Relaxed surfaces of TaSc4C4 (C2/m)

Miller indices refer to the conventional cell with roughly a = 5.6 Å, b = 16.6 Å, c = 5.6 Å, beta = 108.7°. A slab's termination, or an adsorbate's site, needn't be the most stable one. Unless it was free, the lattice is the bulk crystal's, which may come from another functional.

A (10-1) slab (40 C, 40 Sc and 10 Ta atoms, net moment 9.2 μB), relaxed in r2SCAN:
90
Lattice="6.5061 0 0 0 16.4983 0 0 0 24.4149" pbc="T T F"
Sc 3.429 3.073 7.284
Sc 3.429 13.425 7.284
C 4.817 4.848 7.531
C 4.817 11.65 7.531
C 1.72 1.545 7.612
C 4.931 1.496 7.617
Sc 6.456 3.158 7.638
Sc 3.333 6.688 7.618
Sc 6.401 6.716 7.591
Sc 3.333 9.811 7.618
Sc 6.401 9.782 7.591
Sc 6.456 13.34 7.638
C 1.72 14.953 7.612
C 4.931 15.002 7.617
C 1.61 8.249 7.694
C 4.873 8.249 7.695
Ta 0.009 0 7.81
Ta 3.258 0 7.861
Sc 4.951 5.036 9.702
Sc 4.951 11.462 9.702
Ta 1.63 8.249 9.811
C 0.026 0 9.865
C 3.274 0 9.929
Sc 1.587 1.624 9.905
Sc 4.971 1.618 9.942
C 0.024 3.341 9.868
C 3.266 6.67 9.881
C 6.504 6.689 9.872
C 3.266 9.828 9.881
C 6.504 9.809 9.872
C 0.024 13.157 9.868
Sc 1.587 14.874 9.905
Sc 4.971 14.88 9.942
Sc 1.568 5.06 10.004
Ta 4.885 8.249 9.959
Sc 1.568 11.438 10.004
Ta 3.269 0 12.139
Sc 0.095 3.216 12.061
Sc 0.095 13.282 12.061
C 1.648 1.537 12.207
C 4.901 1.565 12.207
C 1.648 4.889 12.207
Sc 0.098 6.69 12.223
Sc 3.198 6.69 12.192
C 1.648 8.249 12.207
C 4.901 8.249 12.207
Sc 0.098 9.808 12.223
Sc 3.198 9.808 12.192
C 1.648 11.61 12.207
C 4.901 14.933 12.207
C 1.648 14.961 12.207
Ta 0.027 0 12.276
Sc 3.201 3.216 12.354
Sc 3.201 13.282 12.354
Sc 1.728 5.06 14.411
Sc 1.728 11.438 14.411
C 0.023 0 14.486
C 3.271 0 14.55
Sc 1.709 1.624 14.51
Sc 4.831 1.618 14.473
C 3.273 3.341 14.547
C 0.031 6.67 14.534
C 3.299 6.689 14.543
Ta 4.917 8.249 14.456
C 0.031 9.828 14.534
C 3.299 9.809 14.543
C 3.273 13.157 14.547
Sc 1.709 14.874 14.51
Sc 4.831 14.88 14.473
Ta 1.666 8.249 14.604
Sc 4.852 5.036 14.713
Sc 4.852 11.462 14.713
Ta 0.038 0 16.554
Ta 3.287 0 16.605
C 1.686 8.249 16.721
C 4.93 8.249 16.72
C 1.576 1.545 16.803
C 4.871 1.496 16.798
Sc 3.346 3.158 16.777
Sc 3.401 6.716 16.824
Sc 6.469 6.688 16.797
Sc 3.401 9.782 16.824
Sc 6.469 9.811 16.797
Sc 3.346 13.34 16.777
C 1.576 14.953 16.803
C 4.871 15.002 16.798
C 4.985 4.848 16.883
C 4.985 11.65 16.883
Sc 6.373 3.073 17.131
Sc 6.373 13.425 17.131

A (151) slab (40 C, 40 Sc and 10 Ta atoms, net moment 5.9 μB), relaxed in r2SCAN:
90
Lattice="9.255 0 0 2.3391 11.5839 0 0 0 24.4285" pbc="T T F"
Sc 2.36 2.072 7.367
Sc 4.48 4.433 7.377
Sc 6.959 1.974 7.568
C 9.309 2.016 7.584
C 4.662 2.051 7.585
Sc 9.471 4.268 7.62
C 2.365 4.459 7.633
C 4.719 6.669 7.616
Sc 4.656 9.175 7.647
Sc 9.302 9.309 7.619
C 4.71 11.441 7.626
C 9.364 11.431 7.612
Sc 2.54 6.812 7.652
Sc 6.831 6.988 7.664
C 2.343 9.202 7.734
C 7.011 9.226 7.722
Ta 2.385 11.44 7.799
Ta 6.896 11.446 7.79
Sc 9.156 2.187 9.809
C 9.291 4.483 9.816
C 6.968 11.411 9.827
Sc 9.304 11.447 9.848
Sc 4.775 2.125 9.872
C 6.968 2.24 9.93
Sc 2.23 4.63 9.91
Sc 4.679 6.927 9.896
C 6.984 6.912 9.936
Ta 2.292 9.075 9.879
C 4.679 9.13 9.898
Ta 7.02 9.109 9.912
C 9.303 9.14 9.91
Sc 4.645 11.331 9.934
C 2.36 11.421 9.851
Sc 7.096 4.545 9.995
Sc 9.276 6.836 10.001
C 2.353 6.897 9.959
Sc 4.676 9.137 12.085
Sc 6.846 11.464 12.09
C 4.65 2.181 12.179
Sc 6.835 2.382 12.22
Sc 9.295 4.667 12.229
Ta 6.911 6.849 12.223
Ta 2.405 6.854 12.205
C 4.658 6.851 12.214
C 9.285 6.851 12.214
Sc 9.275 9.036 12.2
C 2.35 9.071 12.172
C 6.978 9.118 12.171
Sc 2.48 11.321 12.209
C 4.666 11.521 12.25
Sc 2.47 2.239 12.339
C 2.338 4.585 12.258
Sc 4.64 4.566 12.343
C 6.965 4.632 12.257
Sc 9.295 6.867 14.427
Sc 2.219 9.158 14.433
Sc 4.671 2.372 14.495
Ta 2.296 4.594 14.516
C 4.637 4.573 14.531
Ta 7.024 4.627 14.549
C 9.268 4.563 14.519
C 2.332 6.791 14.493
Sc 4.636 6.776 14.532
C 6.963 6.806 14.469
Sc 7.085 9.073 14.519
C 2.348 11.463 14.498
C 2.348 2.292 14.601
C 6.956 2.282 14.578
Sc 9.267 2.256 14.581
C 9.28 9.22 14.613
Sc 9.415 11.516 14.619
Sc 4.541 11.578 14.556
Ta 2.42 2.257 16.638
Ta 6.931 2.262 16.629
C 2.305 4.477 16.707
C 6.972 4.501 16.695
C 2.315 0.068 16.843
C 6.922 0.103 16.845
C 4.605 2.262 16.802
C 9.207 2.272 16.817
Sc 9.268 4.394 16.809
Sc 4.66 4.528 16.782
Sc 2.484 6.715 16.764
Sc 6.776 6.891 16.776
C 4.596 7.034 16.813
C 6.951 9.244 16.796
Sc 9.099 9.435 16.808
Sc 9.272 0.145 16.86
Sc 4.617 0.047 17.062
Sc 4.835 9.27 17.052

A (010) slab (16 C, 16 Sc and 4 Ta atoms, net moment 1.6 μB), relaxed in r2SCAN:
36
Lattice="5.6482 0 0 1.9176 5.3303 0 0 0 29.8579" pbc="T T F"
C 2.824 0 7.588
Sc 4.553 1.217 7.718
Sc 3.013 4.113 7.718
C 0 0 9.182
C 3.783 2.665 9.178
Sc 1.934 1.27 9.29
Sc 5.632 4.06 9.29
C 2.824 0 10.82
Ta 4.766 1.367 10.849
C 0.959 2.665 10.818
Ta 2.8 3.963 10.849
C 0 0 12.344
C 3.783 2.665 12.326
Sc 1.923 1.264 12.38
Sc 5.643 4.067 12.38
Sc 4.572 1.32 14.005
Sc 2.994 4.01 14.005
C 2.824 0 14.171
C 3.783 2.665 15.687
Sc 2.035 1.345 15.853
Sc 5.53 3.985 15.853
C 2.824 0 17.532
Sc 4.684 1.401 17.478
C 0.959 2.665 17.514
Sc 2.882 3.929 17.478
C 0 0 19.039
Ta 1.841 1.298 19.009
C 3.783 2.665 19.038
Ta 5.725 4.032 19.009
Sc 4.673 1.395 20.568
Sc 2.893 3.935 20.568
C 2.824 0 20.68
C 0.959 2.665 20.676
Sc 2.054 1.448 22.14
Sc 5.512 3.883 22.14
C 3.783 2.665 22.27

A (131) slab (32 C, 32 Sc and 8 Ta atoms, net moment 3.9 μB), relaxed in r2SCAN:
72
Lattice="9.255 0 0 -2.2985 9.5843 0 0 0 25.7817" pbc="T T F"
Sc 6.773 9.052 7.396
Sc 2.65 9.218 7.599
C 4.767 9.163 7.761
Sc 4.651 6.951 7.893
C 7.004 7.043 8.083
C 2.358 7.075 8.116
Sc 0.038 7.009 8.15
C 0.11 4.989 8.748
C 4.701 4.977 8.769
Ta 2.337 5.028 8.928
Ta 6.879 5.016 8.915
Sc 0.033 2.931 9.249
Sc 4.628 2.829 9.31
C 2.317 2.908 9.387
C 7.009 2.926 9.372
C 4.648 0.489 9.594
Sc 6.87 0.687 9.684
Sc 2.457 0.577 9.838
Sc 2.232 7.82 10.229
Sc 7.087 7.747 10.337
C 0.032 7.901 10.36
C 2.336 5.547 10.912
C 6.95 5.514 10.891
Sc 0.029 5.559 10.905
Sc 4.624 5.456 11.013
C 0.024 3.329 11.523
Ta 2.262 3.271 11.506
C 4.662 3.31 11.505
Ta 7.011 3.281 11.501
C 6.958 1.138 12.045
Sc 4.667 1.194 11.999
C 2.333 1.167 12.059
Sc -0.005 1.122 12.154
C 6.965 8.363 12.552
Sc -0.101 8.556 12.552
Sc 4.786 8.453 12.713
Sc 6.828 6.1 13.068
Sc 2.46 5.997 13.23
C 4.649 6.19 13.23
Sc 4.663 3.846 13.627
C 2.325 3.802 13.723
C 6.955 3.83 13.737
Sc -0.009 3.775 13.783
C 4.634 1.639 14.259
C -0.004 1.659 14.277
Ta 2.395 1.697 14.275
Ta 6.902 1.688 14.281
Sc 6.99 9.096 14.769
C 0.023 9.006 14.87
Sc 2.33 8.994 14.877
C 4.664 9.039 14.891
C 2.327 6.652 15.422
Sc 4.528 6.805 15.445
Sc 0.127 6.733 15.553
Sc 2.201 4.392 15.944
Sc 7.043 4.281 16.098
C 0.009 4.479 16.187
C 6.904 2.043 16.41
C 2.341 2.06 16.395
Sc 4.625 2.037 16.532
Sc 0.03 2.139 16.472
Ta 0.022 9.525 16.854
Ta 4.735 9.537 16.867
C 2.249 9.564 17.034
C 6.913 9.576 17.012
Sc 2.321 7.544 17.631
C 0.001 7.478 17.665
C 4.61 7.509 17.699
Sc 6.963 7.601 17.888
C 6.847 5.389 18.02
Sc -0.29 5.335 18.183
Sc 4.841 5.501 18.385
